Relaxed surfaces of Sr2IrO3 (Immm)

Miller indices refer to the conventional cell with roughly a = 3.7 Å, b = 3.9 Å, c = 13.1 Å. A slab's termination, or an adsorbate's site, needn't be the most stable one. Unless it was free, the lattice is the bulk crystal's, which may come from another functional.

A (001) slab (2 Ir, 6 O and 4 Sr atoms), relaxed in r2SCAN:
12
Lattice="3.6666 0 0 0 3.8253 0 0 0 26.0588" pbc="T T F"
O 0 0 7.695
Sr 1.833 1.913 7.871
Ir 0 0 9.778
O 0 1.913 9.771
Sr 1.833 1.913 11.717
O 0 0 11.882
O 1.833 1.913 14.177
Sr 0 0 14.342
O 1.833 0 16.288
Ir 1.833 1.913 16.281
Sr 0 0 18.187
O 1.833 1.913 18.364

A (112) slab (10 Ir, 30 O and 20 Sr atoms), relaxed in r2SCAN:
60
Lattice="6.9982 0 0 0.1699 10.5962 0 0 0 27.6516" pbc="T T F"
O 2.329 0.583 7.552
Ir 1.01 10.278 8.019
Sr 1.767 2.897 8.449
Sr 1.996 7.473 8.483
O 2.226 5.21 8.748
O 6.735 9.194 8.809
O 6.523 3.883 9.015
Sr 4.366 10.577 9.23
O 4.173 7.953 9.407
O 4.056 2.532 9.514
Sr 4.429 5.126 9.492
Ir 6.129 7.915 10.034
Ir 6.008 2.487 10.146
Sr 0.866 5.135 10.845
O 1.067 7.809 10.845
O 0.962 2.46 10.908
Sr 0.936 10.436 11.039
O 5.614 6.569 11.332
O 5.512 1.101 11.367
O 3.166 5.149 11.845
Sr 3.346 7.766 11.837
O 3.239 10.42 11.789
Sr 3.245 2.483 11.884
Ir 5.102 5.143 12.598
Ir 5.157 10.379 12.593
Sr 6.786 2.453 13.346
Sr 6.899 7.696 13.289
O 7.046 5.094 13.383
O 7.086 10.349 13.422
O 4.554 3.733 13.826
O 4.639 9.031 13.826
O 2.193 7.714 14.229
O 2.063 2.373 14.269
Sr 2.323 5.013 14.305
Sr 2.38 10.367 14.363
Ir 4.007 2.324 15.054
Ir 4.122 7.684 15.059
O 5.943 2.317 15.807
Sr 5.864 4.983 15.767
Sr 5.932 10.297 15.814
O 6.04 7.643 15.863
O 3.495 0.898 16.319
O 3.597 6.365 16.285
Sr 1.345 7.627 16.612
O 1.148 5.007 16.744
Sr 1.245 2.332 16.806
O 1.213 10.254 16.807
Ir 3.101 4.98 17.505
Ir 3.149 10.147 17.617
O 5.052 4.934 18.138
Sr 4.679 2.341 18.16
O 5.106 10.11 18.245
Sr 4.913 7.486 18.422
O 2.586 3.583 18.637
O 2.544 8.869 18.842
O 6.883 2.256 18.903
Sr 0.344 4.569 19.203
Sr 0.284 10.59 19.169
Ir 1.27 7.784 19.632
O 6.78 6.883 20.1
